Relaxed structures from a DFT study of an O vacancy near the interface of SiO2 on 4H-SiC(1-100)

They can include metastable forms and reference structures, such as a clean host or a free molecule. Learned potentials proposed many of the starting structures, and made any amorphous part.

A periodic cell (C80H4O68Si112, charge -1, net moment 1 μB), relaxed in HSE06:
264
Lattice="12.3112 0 0 0 10.0772 0 -0.1149 0.7693 25.09" pbc="T T T"
Si 7.571 5.149 0.225
Si 4.505 5.257 0.221
C 1.452 7.162 0.25
C 4.584 7.165 0.208
H 3.013 9.997 0.204
Si 10.694 5.11 0.336
Si 1.44 5.271 0.32
C 10.716 7.004 0.399
C 7.62 6.968 0.528
Si 9.123 2.569 1.14
Si 2.991 2.758 1.13
C 6.03 4.527 1.091
C 9.11 4.456 1.101
Si 6.063 2.64 1.165
Si 12.247 2.614 1.166
C 12.257 4.506 1.173
C 2.993 4.652 1.203
Si 3.019 7.733 1.151
Si 6.088 7.743 1.185
Si 9.158 7.712 1.206
Si 12.243 7.727 1.221
C 3.006 9.6 1.228
C 9.134 9.568 1.235
C 12.192 9.601 1.217
C 6.12 9.611 1.252
C 1.489 2.058 2.04
C 4.504 2.068 2.026
Si 7.631 0.133 2.134
Si 10.663 0.136 2.088
Si 1.453 0.163 2.053
Si 4.555 0.171 2.052
C 7.596 2.031 2.093
C 10.69 2.031 2.058
Si 9.143 5.148 2.898
Si 6.068 5.179 2.902
Si 12.243 5.165 2.948
C 3.014 7.107 2.947
Si 3.006 5.22 2.965
C 9.181 7.044 2.973
C 6.076 7.075 2.961
C 12.259 7.065 2.977
Si 1.474 2.673 3.819
Si 4.53 2.675 3.809
Si 7.619 2.663 3.83
Si 10.695 2.659 3.815
C 10.691 4.546 3.816
C 4.541 4.563 3.83
C 7.61 4.551 3.814
Si 1.477 7.717 3.844
Si 4.549 7.723 3.836
Si 7.634 7.689 3.837
Si 10.709 7.692 3.846
C 1.462 9.604 3.84
C 4.547 9.611 3.843
C 1.471 4.563 3.853
C 7.635 9.579 3.894
C 10.696 9.583 3.866
Si 3.005 0.156 4.715
Si 6.087 0.151 4.725
Si 12.237 0.151 4.723
C 6.075 2.045 4.702
C 9.166 2.042 4.728
C 12.238 2.048 4.709
C 3.001 2.05 4.714
Si 9.171 10.221 4.747
Si 1.469 5.198 5.621
Si 4.55 5.197 5.596
Si 7.629 5.191 5.588
Si 10.7 5.191 5.59
C 1.479 7.092 5.631
C 4.553 7.093 5.617
C 7.638 7.081 5.619
C 10.713 7.082 5.627
Si 3.004 2.679 6.475
Si 6.09 2.675 6.459
Si 9.177 2.675 6.489
Si 12.237 2.678 6.476
C 3.014 4.569 6.508
C 6.087 4.563 6.474
C 9.173 4.564 6.489
C 12.231 4.568 6.502
Si 3.02 7.716 6.505
Si 6.101 7.716 6.488
Si 9.177 7.713 6.502
Si 12.245 7.715 6.509
C 3.008 9.605 6.499
C 6.096 9.603 6.502
C 9.183 9.601 6.523
C 12.245 9.603 6.507
C 4.553 2.053 7.332
C 1.457 2.055 7.361
C 7.631 2.053 7.357
C 10.718 2.062 7.402
Si 1.468 10.239 7.379
Si 4.554 10.235 7.361
Si 7.64 10.237 7.377
Si 10.719 10.24 7.401
Si 6.094 5.202 8.234
Si 3.022 5.202 8.285
Si 9.181 5.205 8.26
Si 12.229 5.204 8.278
C 3.031 7.096 8.292
C 6.117 7.093 8.262
C 9.183 7.098 8.284
C 12.243 7.096 8.3
Si 1.453 2.679 9.121
Si 4.563 2.685 9.075
Si 7.636 2.687 9.115
C 7.628 4.575 9.098
C 4.567 9.596 9.131
Si 10.724 2.694 9.182
C 1.456 4.569 9.152
C 4.58 4.575 9.171
C 10.699 4.586 9.214
Si 1.482 7.725 9.157
Si 4.595 7.713 9.152
Si 7.648 7.728 9.161
Si 10.702 7.729 9.191
C 1.469 9.612 9.163
C 7.654 9.613 9.155
C 10.73 9.618 9.186
C 3.02 2.03 9.907
C 6.082 2.053 9.953
C 9.168 2.061 10.018
Si 3.03 10.21 10.005
Si 6.102 10.247 9.992
Si 9.191 10.256 10.048
C -0.042 2.084 10.113
Si 12.26 10.257 10.087
Si 7.626 5.221 10.838
Si 1.455 5.224 10.91
C 1.493 7.114 10.934
C 4.646 7.101 10.943
Si 4.625 5.207 10.975
Si 10.694 5.244 11.013
C 7.658 7.12 10.952
C 10.686 7.139 11.004
Si 3.01 2.689 11.596
Si 6.048 2.667 11.697
C 3.008 4.577 11.733
Si 9.187 2.675 11.781
C 9.1 4.552 11.772
Si 3.085 7.685 11.772
Si -0.051 7.757 11.804
Si 6.157 7.796 11.847
C 3.051 9.557 11.789
C 6.117 9.668 11.763
C 9.201 9.687 11.845
Si -0.034 2.744 11.924
C 6.187 4.539 11.851
C 12.242 4.642 11.926
Si 9.151 7.809 11.887
C -0.041 9.62 11.887
C 4.494 2.084 12.566
C 7.582 2.118 12.625
Si 4.568 10.273 12.639
C 1.598 2.044 12.654
C 10.712 2.083 12.71
Si 1.551 10.216 12.682
Si 7.627 10.331 12.663
Si 10.744 10.29 12.795
O 8.683 4.937 13.124
O 3.249 6.917 13.229
O 12.238 7.109 13.307
Si 2.965 5.325 13.432
Si 7.145 4.441 13.504
O 6.373 7.522 13.484
O 8.952 7.575 13.525
Si 0.068 5.514 13.601
H 10.639 2.475 13.733
O 2.119 2.513 13.934
O 7.299 2.831 13.864
H 4.603 9.834 14.048
Si 3.76 2.779 14.096
O 1.543 5.229 14.181
O 1.724 9.711 14.212
O 7.593 9.748 14.187
O 3.995 4.404 14.292
Si 7.646 8.125 14.355
O 10.824 9.856 14.379
O 6.662 5.128 14.847
O 11.37 5.153 14.803
O 4.247 2.108 15.455
Si 1.772 9.027 15.668
O 2.797 7.765 15.774
Si 11.202 9.459 15.908
O 7.666 7.897 15.961
O 0.247 8.567 15.98
O 11.08 3.133 16.374
Si 11.359 4.726 16.358
Si 6.141 5.207 16.367
O 5.12 6.467 16.411
O 9.978 8.724 16.628
O 2.305 10.149 16.719
O 11.531 0.666 16.814
Si 4.04 7.582 16.814
Si 4.226 2.888 16.873
O 5.506 3.841 16.95
O 2.971 3.895 16.996
O 4.655 9.097 17.027
O 0.473 4.971 17.127
O 10.151 5.464 17.11
O 7.454 5.316 17.25
Si 8.534 8.408 17.277
Si 11.735 2.106 17.434
O 0.976 2.474 17.692
Si 3.621 10.21 17.674
Si 1.583 3.975 17.797
O 4.198 1.633 17.895
Si 8.821 5.57 18.024
O 7.861 9.688 18.063
O 3.398 7.163 18.24
O 8.709 7.177 18.349
O 11.053 2.326 18.871
O 3.24 9.661 19.145
O 8.902 4.421 19.171
O 1.953 4.393 19.308
Si 3.53 8.114 19.549
O 9.775 9.89 19.617
Si 8.187 10.275 19.587
O 8.015 1.856 19.883
O 5.055 8.007 20.033
O 12.152 8.377 20.049
Si 8.666 3.35 20.395
Si 11.398 2.313 20.459
Si 11.047 9.487 20.547
O 2.414 7.647 20.582
O 7.243 9.389 20.619
Si 1.337 4.47 20.805
O 11.809 0.804 20.856
O 0.28 3.268 20.925
O 0.559 5.89 20.919
Si 0.859 7.482 20.981
O 10.039 2.878 21.111
Si 6.239 8.163 21.111
O 6.973 6.721 21.22
O 7.991 4.34 21.526
O 10.351 8.855 21.797
O 2.507 4.23 21.923
Si 7.833 5.811 22.261
O 0.72 7.99 22.489
O 5.499 8.319 22.536
O 9.075 6.81 22.629
Si 9.605 8.299 23.068
O 2.971 9.044 23.224
Si 2.742 4.526 23.505
O 7.228 5.508 23.736
Si 1.412 8.829 23.674
Si 4.526 8.935 23.674
O 8.54 9.359 23.659
O 0.742 10.319 23.725
O 4.081 5.429 23.79
O 5.12 10.447 23.787
O 10.441 0.848 23.933
O 1.438 5.416 23.903
H 10.668 5.473 24.013
O 10.83 8.133 24.122
Si 8.832 0.859 24.514
Si 11.901 1.015 24.586
Si 6.351 1.08 24.627
O 2.833 3.267 24.565
O 8.939 2.601 24.792
O 12.189 2.629 24.786
O 5.944 2.683 24.789

A periodic cell (C80H4O68Si112, charge -2), relaxed in HSE06:
264
Lattice="12.3112 0 0 0 10.0772 0 -0.1149 0.7693 25.09" pbc="T T T"
Si 7.571 5.224 0.23
Si 4.515 5.259 0.226
C 4.589 7.159 0.22
H 3.02 9.994 0.212
Si 10.687 5.122 0.337
Si 1.44 5.273 0.328
C 1.454 7.162 0.259
C 7.632 6.989 0.443
C 10.699 7.013 0.423
Si 9.121 2.582 1.124
Si 2.996 2.758 1.139
C 6.029 4.527 1.089
C 9.113 4.46 1.098
Si 6.064 2.649 1.157
Si 12.251 2.619 1.172
C 12.256 4.51 1.176
C 2.993 4.652 1.206
Si 3.032 7.73 1.155
Si 6.158 7.708 1.156
Si 9.1 7.673 1.203
Si 12.235 7.729 1.219
C 3.01 9.598 1.236
C 9.136 9.553 1.211
C 12.202 9.604 1.223
C 6.121 9.597 1.26
C 1.493 2.059 2.049
C 4.507 2.065 2.031
Si 7.637 0.127 2.114
Si 10.654 0.128 2.072
Si 1.458 0.163 2.057
Si 4.568 0.163 2.051
C 7.6 2.031 2.085
C 10.69 2.028 2.051
Si 6.072 5.193 2.888
Si 9.138 5.16 2.884
Si 12.241 5.168 2.948
Si 3.008 5.221 2.966
C 9.185 7.049 2.997
C 3.013 7.107 2.956
C 6.066 7.081 2.972
C 12.258 7.067 2.982
Si 1.475 2.676 3.821
Si 4.532 2.677 3.805
Si 7.621 2.666 3.817
Si 10.693 2.661 3.805
C 10.689 4.547 3.818
C 4.543 4.565 3.832
C 7.609 4.552 3.81
Si 1.477 7.717 3.842
Si 4.554 7.723 3.836
Si 7.63 7.686 3.83
Si 10.705 7.693 3.847
C 1.464 9.605 3.846
C 1.471 4.565 3.857
C 4.546 9.611 3.851
C 7.638 9.58 3.89
C 10.697 9.585 3.864
Si 3.007 0.157 4.714
Si 6.091 0.151 4.716
Si 12.235 0.152 4.717
C 6.078 2.046 4.702
C 9.167 2.043 4.726
C 12.238 2.049 4.71
C 3.003 2.052 4.72
Si 9.17 10.221 4.738
Si 1.469 5.199 5.619
Si 4.551 5.2 5.591
Si 7.628 5.194 5.578
Si 10.7 5.193 5.584
C 1.478 7.093 5.637
C 4.549 7.094 5.628
C 7.636 7.083 5.625
C 10.717 7.083 5.636
Si 3.005 2.68 6.473
Si 6.091 2.676 6.452
Si 9.177 2.676 6.481
Si 12.236 2.679 6.472
C 3.014 4.57 6.512
C 6.087 4.564 6.474
C 9.172 4.565 6.489
C 12.231 4.569 6.505
Si 3.02 7.717 6.506
Si 6.101 7.716 6.486
Si 9.176 7.713 6.498
Si 12.245 7.715 6.51
C 3.007 9.606 6.504
C 6.098 9.604 6.503
C 9.184 9.602 6.523
C 12.245 9.604 6.509
C 4.555 2.054 7.333
C 1.456 2.056 7.363
C 7.632 2.054 7.357
C 10.717 2.063 7.403
Si 1.468 10.24 7.376
Si 4.556 10.236 7.356
Si 7.641 10.237 7.372
Si 10.718 10.241 7.396
Si 6.094 5.203 8.229
Si 3.021 5.203 8.283
Si 9.18 5.206 8.255
Si 12.229 5.205 8.275
C 3.029 7.097 8.299
C 6.116 7.094 8.267
C 9.183 7.099 8.288
C 12.243 7.097 8.306
Si 1.453 2.68 9.119
Si 4.564 2.686 9.072
Si 7.636 2.688 9.11
C 7.628 4.576 9.099
C 4.568 9.597 9.132
Si 10.723 2.695 9.178
C 1.456 4.57 9.154
C 4.58 4.576 9.173
C 10.698 4.586 9.215
Si 1.482 7.725 9.159
Si 4.595 7.713 9.151
Si 7.648 7.729 9.159
Si 10.701 7.729 9.189
C 1.468 9.612 9.165
C 7.654 9.614 9.156
C 10.729 9.619 9.187
C 3.021 2.03 9.908
C 6.083 2.053 9.954
C 9.168 2.062 10.02
Si 3.031 10.211 10.002
Si 6.102 10.247 9.99
Si 9.191 10.257 10.046
C -0.043 2.084 10.114
Si 12.259 10.257 10.085
Si 7.626 5.221 10.835
Si 1.454 5.224 10.909
C 1.492 7.114 10.94
C 4.646 7.102 10.947
Si 4.625 5.208 10.973
Si 10.692 5.244 11.011
C 7.658 7.121 10.955
C 10.685 7.139 11.007
Si 3.01 2.69 11.594
Si 6.048 2.668 11.694
C 3.008 4.577 11.734
Si 9.187 2.675 11.779
C 9.099 4.553 11.774
Si 3.085 7.686 11.772
Si -0.052 7.756 11.806
Si 6.157 7.796 11.848
C 3.052 9.558 11.789
C 6.117 9.669 11.764
C 9.201 9.687 11.846
Si -0.035 2.744 11.92
C 6.186 4.539 11.852
C 12.24 4.641 11.928
Si 9.151 7.809 11.886
C -0.042 9.619 11.889
C 4.494 2.085 12.568
C 7.582 2.119 12.625
Si 4.568 10.274 12.637
C 1.597 2.045 12.653
C 10.711 2.083 12.711
Si 1.551 10.216 12.679
Si 7.627 10.331 12.662
Si 10.743 10.29 12.794
O 8.682 4.937 13.127
O 3.249 6.918 13.231
O 12.232 7.106 13.311
Si 2.964 5.326 13.43
Si 7.143 4.441 13.502
O 6.374 7.525 13.488
O 8.953 7.577 13.528
Si 0.066 5.51 13.602
H 10.639 2.476 13.733
O 2.118 2.513 13.935
O 7.3 2.831 13.866
H 4.602 9.836 14.047
Si 3.758 2.779 14.095
O 1.543 5.231 14.181
O 1.725 9.715 14.211
O 7.594 9.751 14.188
O 3.992 4.405 14.294
Si 7.648 8.128 14.357
O 10.825 9.856 14.381
O 6.655 5.126 14.846
O 11.374 5.14 14.808
O 4.242 2.109 15.457
Si 1.776 9.027 15.665
O 2.803 7.767 15.766
Si 11.205 9.454 15.908
O 7.67 7.901 15.963
O 0.252 8.564 15.975
O 11.078 3.125 16.39
Si 11.359 4.717 16.364
Si 6.14 5.204 16.369
O 5.119 6.465 16.417
O 9.987 8.71 16.627
O 2.307 10.148 16.716
O 11.534 0.66 16.815
Si 4.037 7.58 16.816
Si 4.224 2.885 16.876
O 5.505 3.838 16.95
O 2.971 3.893 17.007
O 4.654 9.094 17.029
O 0.473 4.963 17.132
O 10.151 5.459 17.111
O 7.457 5.312 17.245
Si 8.542 8.403 17.282
Si 11.735 2.095 17.448
O 0.978 2.468 17.694
Si 3.618 10.205 17.679
Si 1.581 3.97 17.81
O 4.197 1.628 17.896
Si 8.821 5.56 18.029
O 7.886 9.688 18.067
O 3.378 7.162 18.233
O 8.712 7.168 18.349
O 11.061 2.303 18.886
O 3.229 9.654 19.146
O 8.901 4.402 19.163
O 1.947 4.386 19.319
Si 3.529 8.106 19.551
Si 8.192 10.261 19.607
O 9.779 9.877 19.656
O 8.015 1.844 19.889
O 5.061 8.001 19.997
O 12.204 8.402 20.033
Si 8.656 3.346 20.407
Si 11.393 2.302 20.481
O 2.431 7.629 20.594
O 7.236 9.36 20.603
Si 11.065 9.466 20.57
Si 1.331 4.471 20.821
O 11.8 0.798 20.89
O 0.273 3.269 20.931
O 0.557 5.895 20.918
Si 0.869 7.487 20.993
O 10.033 2.878 21.115
Si 6.225 8.141 21.108
O 6.921 6.682 21.216
O 7.977 4.339 21.516
O 10.429 8.729 21.787
O 2.501 4.228 21.933
Si 7.793 5.803 22.287
O 0.733 7.988 22.501
O 5.464 8.316 22.509
O 9 6.852 22.618
Si 9.549 8.338 23.053
O 2.98 9.041 23.235
O 8.561 9.555 23.427
Si 2.742 4.527 23.519
Si 1.427 8.829 23.688
Si 4.538 8.924 23.692
O 0.76 10.321 23.734
O 4.079 5.43 23.791
O 7.225 5.448 23.752
O 5.128 10.436 23.792
O 10.474 0.891 23.946
O 1.436 5.416 23.908
H 10.675 5.503 24.008
O 10.737 8.175 24.146
Si 8.833 0.875 24.479
Si 11.924 1.025 24.597
Si 6.357 1.071 24.641
O 2.833 3.266 24.572
O -0.083 2.639 24.794
O 8.939 2.615 24.774
O 5.923 2.674 24.794
